Relaxed surfaces of MgLi2Se2 (P42/nmc)

Miller indices refer to the conventional cell with roughly a = 4.2 Å, c = 12.0 Å. A slab's termination, or an adsorbate's site, needn't be the most stable one. Unless it was free, the lattice is the bulk crystal's, which may come from another functional.

A (102) slab (12 Li, 6 Mg and 12 Se atoms), relaxed in r2SCAN+rVV10:
30
Lattice="4.159 0 0 0 14.7305 0 0 0 23.0787" pbc="T T F"
Li 2.079 1.529 6.973
Li 2.079 8.766 7.565
Se 0 2.728 7.71
Mg 0 12.383 8.036
Se 2.079 13.86 8.005
Se 0 9.944 8.205
Se 2.079 6.443 8.253
Mg 2.079 4.013 8.75
Li 0 7.288 9.05
Li 0 0.725 9.087
Li 2.079 13.668 10.569
Li 2.079 6.544 10.81
Mg 0 9.932 10.777
Se 2.079 3.921 11.356
Se 0 0.164 11.518
Se 2.079 11.364 11.561
Se 0 7.607 11.723
Mg 2.079 1.596 12.302
Li 0 4.984 12.269
Li 0 12.59 12.509
Li 2.079 4.239 14.029
Li 2.079 10.803 13.992
Mg 0 7.514 14.329
Se 0 5.085 14.826
Se 2.079 1.583 14.874
Mg 2.079 13.875 15.043
Se 0 12.398 15.074
Se 2.079 8.799 15.369
Li 0 2.761 15.514
Li 0 9.998 16.106

A (101) slab (12 Li, 6 Mg and 12 Se atoms), relaxed in r2SCAN+rVV10:
30
Lattice="4.159 0 0 0 12.8489 0 0 0 26.1253" pbc="T T F"
Se 2.079 1.617 7.445
Mg 0 0.185 7.912
Li 0 3.231 7.943
Li 2.079 9.436 8.461
Se 0 10.72 8.733
Se 2.079 7.289 9.661
Li 2.079 2.157 9.947
Li 0 8.387 10.199
Se 0 3.647 10.395
Mg 2.079 5.175 10.976
Mg 0 11.491 11.206
Se 2.079 0.209 11.542
Li 0 1.786 12.105
Li 2.079 8.135 12.114
Se 0 9.41 12.66
Se 2.079 5.824 13.465
Li 2.079 0.6 14.02
Li 0 7.1 14.011
Se 0 2.177 14.583
Mg 2.079 3.744 14.919
Mg 0 10.06 15.149
Se 2.079 11.588 15.731
Li 2.079 6.848 15.926
Li 0 0.229 16.178
Se 0 7.946 16.464
Se 2.079 4.515 17.393
Li 0 5.799 17.665
Mg 2.079 2.201 18.213
Li 2.079 12.004 18.182
Se 0 0.769 18.68

A (114) slab (20 Li, 10 Mg and 20 Se atoms), relaxed in r2SCAN+rVV10:
50
Lattice="5.8817 0 0 0 16.9167 0 0 0 22.9924" pbc="T T F"
Se 1.881 0.22 7.142
Li 5.626 6.506 7.148
Se 1.06 8.678 7.142
Li 3.197 14.965 7.148
Se 1.232 4.554 7.293
Se 1.709 13.012 7.293
Li 2.422 6.736 7.635
Li 0.518 15.194 7.635
Mg 0.507 2.21 7.739
Mg 2.434 10.668 7.739
Li 2.861 4.371 9.148
Li 0.08 12.829 9.148
Se 4.202 6.617 9.331
Se 4.62 15.075 9.331
Mg 3.078 0.235 9.395
Se 4.431 2.429 9.399
Mg 5.744 8.694 9.395
Se 4.391 10.887 9.399
Li 5.792 4.707 9.479
Li 3.031 13.166 9.479
Li 5.871 2.337 11.411
Li 2.951 10.795 11.411
Se 1.555 0.391 11.501
Se 1.386 4.535 11.491
Mg 2.785 6.692 11.496
Se 1.386 8.849 11.501
Se 1.555 12.993 11.491
Mg 0.156 15.15 11.496
Li 2.951 2.588 11.582
Li 5.871 11.047 11.582
Li 3.031 0.218 13.513
Li 5.792 8.676 13.513
Se 4.391 2.496 13.594
Mg 5.744 4.69 13.597
Se 4.431 10.955 13.594
Mg 3.078 13.148 13.597
Se 4.202 6.767 13.661
Se 4.62 15.225 13.661
Li 0.08 0.554 13.844
Li 2.861 9.013 13.844
Mg 2.434 2.715 15.253
Mg 0.507 11.174 15.253
Li 2.422 6.648 15.357
Li 0.518 15.106 15.357
Se 1.709 0.372 15.7
Se 1.232 8.83 15.7
Li 5.626 6.877 15.844
Li 3.197 15.336 15.844
Se 1.06 4.705 15.85
Se 1.881 13.164 15.85

A (201) slab (20 Li, 10 Mg and 20 Se atoms), relaxed in r2SCAN+rVV10:
50
Lattice="4.159 0 0 0 24.6676 0 0 0 24.5156" pbc="T T F"
Li 2.079 8.491 7.258
Li 2.079 11.431 7.345
Se 0 9.886 7.391
Se 2.079 0.94 7.806
Se 0 16.347 7.945
Mg 0 24.379 8.277
Li 0 4.934 8.589
Se 2.079 6.517 8.94
Mg 2.079 17.24 8.889
Li 0 7.993 9.164
Li 2.079 21.03 9.432
Se 2.079 12.687 9.545
Li 0 14.532 9.591
Mg 0 11.172 9.676
Se 0 22.239 9.674
Li 2.079 1.705 10.134
Se 0 3.424 10.599
Se 2.079 18.858 10.899
Mg 2.079 4.849 11.001
Li 2.079 7.967 11.202
Li 0 20.16 11.232
Se 0 9.274 11.393
Li 2.079 13.654 11.903
Mg 0 23.358 11.974
Se 0 15.248 12.173
Se 2.079 0.272 12.343
Mg 2.079 16.83 12.541
Li 0 1.867 12.613
Se 2.079 6.247 13.123
Li 0 7.554 13.314
Li 2.079 20.028 13.284
Mg 0 10.672 13.514
Se 0 21.33 13.617
Se 2.079 12.097 13.917
Li 0 13.815 14.382
Mg 2.079 4.349 14.84
Se 2.079 17.95 14.842
Li 2.079 0.988 14.925
Se 0 2.834 14.971
Li 0 19.159 15.084
Li 2.079 7.527 15.351
Se 0 9.003 15.575
Mg 0 22.948 15.627
Li 2.079 10.586 15.927
Mg 2.079 15.809 16.239
Se 2.079 23.841 16.571
Se 0 14.58 16.709
Se 2.079 5.634 17.125
Li 0 4.089 17.171
Li 0 7.029 17.258
